Relaxed surfaces of NiZnSb (F-43m)

Miller indices refer to the conventional cell with roughly a = 5.8 Å. A slab's termination, or an adsorbate's site, needn't be the most stable one. Unless it was free, the lattice is the bulk crystal's, which may come from another functional.

A (111) slab (5 Ni, 5 Sb and 5 Zn atoms), relaxed in PBEsol with the first 7 atoms held:
15
Lattice="4.1392 0 0 -2.0696 3.5847 0 0 0 29.4885" pbc="T T F"
Ni 0 2.39 11.365
Sb 2.07 1.195 12.209
Zn 0 2.39 13.899
Ni 2.07 1.195 14.744
Sb 0 0 15.589
Zn 2.07 1.195 17.279
Ni 0 0 18.124
Zn 2.07 1.195 7.414
Ni 0 0 8.092
Sb 0 2.39 8.789
Zn 0 0 10.613
Sb 0 2.39 18.988
Zn 0 0 20.706
Ni 0 2.39 21.516
Sb 2.07 1.195 22.307

A (110) slab (8 Ni, 8 Sb and 8 Zn atoms), relaxed in PBEsol:
24
Lattice="4.1392 0 0 0 5.8538 0 0 0 28.7673" pbc="T T F"
Sb 2.07 4.364 7.011
Zn 2.07 1.334 7.3
Ni 0 5.777 7.275
Sb 0 1.5 9.217
Ni 2.07 2.981 9.193
Zn 0 4.378 9.219
Ni 0 0.027 11.286
Zn 2.07 1.49 11.273
Sb 2.07 4.419 11.286
Ni 2.07 2.948 13.344
Zn 0 4.414 13.347
Sb 0 1.489 13.352
Ni 0 0.022 15.423
Zn 2.07 1.487 15.42
Sb 2.07 4.416 15.416
Sb 0 1.492 17.481
Ni 2.07 2.954 17.481
Zn 0 4.417 17.494
Zn 2.07 1.452 19.548
Ni 0 0.054 19.574
Sb 2.07 4.427 19.55
Ni 2.07 2.85 21.492
Zn 0 4.261 21.467
Sb 0 1.437 21.756

A (331) slab (10 Ni, 10 Sb and 10 Zn atoms), relaxed in PBEsol with the first 12 atoms held:
30
Lattice="4.1392 0 0 2.0696 9.0212 0 0 0 27.038" pbc="T T F"
Zn 2.07 2.374 11.169
Ni 4.139 0.95 11.505
Sb 4.139 8.546 11.84
Zn 4.139 5.698 12.512
Ni 2.07 4.273 12.848
Sb 4.139 2.849 13.183
Zn 0 0 13.855
Ni 4.139 7.597 14.19
Sb 2.07 6.172 14.526
Zn 2.07 3.324 15.198
Ni 4.139 1.899 15.533
Sb 2.07 0.475 15.869
Zn 2.069 1.073 7.538
Sb 4.141 7.35 7.661
Ni 2.07 8.812 7.672
Zn 4.138 4.705 8.562
Ni 2.068 3.283 8.881
Sb 4.138 1.9 9.073
Zn 2.069 7.992 9.888
Ni 4.14 6.647 10.175
Sb 2.071 5.216 10.487
Zn 4.137 6.701 16.616
Ni 2.068 5.272 16.852
Sb 4.139 3.833 17.159
Zn 4.137 0.878 17.879
Ni 4.138 8.552 18.271
Sb 2.07 7.085 18.652
Zn 2.069 4.173 19.089
Ni 4.138 2.784 19.401
Sb 2.069 1.49 19.892

A (100) slab (10 Ni, 10 Sb and 10 Zn atoms), relaxed in PBEsol:
30
Lattice="5.8538 0 0 0 5.8538 0 0 0 28.9144" pbc="T T F"
Ni 0 0 7.511
Sb 4.29 1.566 8.506
Sb 1.564 4.288 8.506
Zn 1.459 1.46 8.725
Zn 4.395 4.394 8.725
Ni 2.927 0 10.052
Ni 0 2.927 10.057
Zn 4.393 1.46 11.453
Zn 1.461 4.393 11.453
Sb 1.462 1.46 11.557
Sb 4.392 4.394 11.557
Ni 0 0 12.991
Ni 2.927 2.927 12.981
Zn 1.465 1.463 14.457
Sb 4.388 1.463 14.457
Sb 1.465 4.39 14.457
Zn 4.389 4.39 14.457
Ni 2.927 0 15.933
Ni 0 2.927 15.924
Sb 1.462 1.467 17.358
Sb 4.392 4.387 17.358
Zn 4.393 1.466 17.461
Zn 1.461 4.387 17.461
Ni 0 0 18.857
Ni 2.927 2.927 18.862
Zn 1.459 1.467 20.189
Zn 4.395 4.387 20.189
Sb 4.29 1.361 20.408
Sb 1.564 4.493 20.408
Ni 0 2.927 21.404
